Relaxed structures: In0.625Ga0.375As/Al0.375Ga0.625As0.5Sb0.5 on In0.125Al0.875As(001)

Each layer is strained to the substrate's lattice, and an alloy is one quasirandom cell.

A superlattice of the two layers (Al11As36Ga20In17Sb12), relaxed in r2SCAN:
96
Lattice="8.0865 0 0 0 8.0865 0 0 0 36.5365" pbc="T T T"
Ga 4.035 4.119 0.651
In 4.054 8.017 0.739
In 0.029 4.046 0.777
In 8.072 8.077 0.824
As 2.171 4.068 2.231
As 5.935 4.067 2.176
As 2.044 8.079 2.375
As 6.037 8.076 2.381
In 2.09 2.072 3.912
In 6.004 2.091 3.863
In 2.068 6.027 3.944
In 6.023 6.005 3.897
As 8.063 2.143 5.431
As 8.063 5.956 5.472
As 4.076 2.029 5.591
As 4.074 6.065 5.596
In 8.034 0.016 6.938
Ga 8.036 4.039 6.946
Ga 4.092 0.004 6.971
Ga 4.074 4.046 6.966
As 2.009 4.043 8.246
As 2.12 0.004 8.353
As 6.055 4.043 8.432
As 5.961 0.005 8.544
In 2.057 2.064 9.895
Ga 6.021 2.061 9.902
In 2.058 6.026 9.892
Ga 6.022 6.03 9.901
As 7.989 2.029 11.317
As 7.99 6.06 11.317
As 4.134 2.138 11.45
As 4.134 5.954 11.455
In 4.066 0.007 12.935
In 8.054 0.001 12.913
In 8.055 4.044 12.935
Ga 4.096 4.041 12.97
As 2.116 4.038 14.406
As 2.007 0.009 14.5
As 6.071 0.011 14.544
As 5.987 4.036 14.495
In 6.071 2.026 16.131
In 2.023 2.052 16.094
In 2.039 6.039 16.069
In 6.049 6.064 16.1
As 4.04 2.009 17.73
As 0.003 6.068 17.692
As 4.041 6.074 17.721
As 0.009 2.03 17.754
Al 4.118 4.044 19.059
Ga 8.028 4.078 19.103
Al 0.003 8.062 19.113
Ga 4.04 8.081 19.12
As 6.048 4.07 20.537
As 2.028 8.047 20.529
As 6.06 8.067 20.515
Sb 2.039 4.056 20.627
Al 6.056 2.018 21.88
Al 2.02 1.861 22.027
Al 5.988 6.078 21.965
Ga 2.107 6.186 22.116
As 4.097 6.118 23.524
Sb 4.083 1.992 23.581
Sb 8.036 1.965 23.572
Sb 8.053 6.109 23.575
Ga 4.047 4.174 24.996
Al 0.016 4.034 25.117
Ga 4.144 7.978 25.113
Ga 7.967 8.081 25.243
Sb 2.074 4.084 26.682
Sb 6.029 4.071 26.662
As 6.016 8.04 26.671
Sb 2.049 8.054 26.666
Ga 5.966 1.909 28.108
Ga 2.147 2.017 28.226
Ga 6.059 6.16 28.211
Ga 2.017 6.08 28.33
As 4.097 1.978 29.663
Sb 8.061 1.986 29.664
As 4.079 6.099 29.653
As 8.041 6.121 29.671
Al 4.155 4.047 30.98
Ga 7.964 4.157 31.094
Ga 4.053 8.07 31.104
Al 8.079 7.976 31.252
Sb 2.048 4.063 32.513
As 6.01 4.084 32.552
As 2.078 8.014 32.572
As 6.009 8.044 32.592
Al 6.035 2.034 33.903
Al 2.035 1.907 33.975
Al 5.931 6.05 34.036
Ga 2.168 6.109 34.115
Sb 8.062 1.995 35.511
Sb 8.082 6.083 35.505
Sb 4.052 2.081 35.589
As 4.074 6.007 35.629
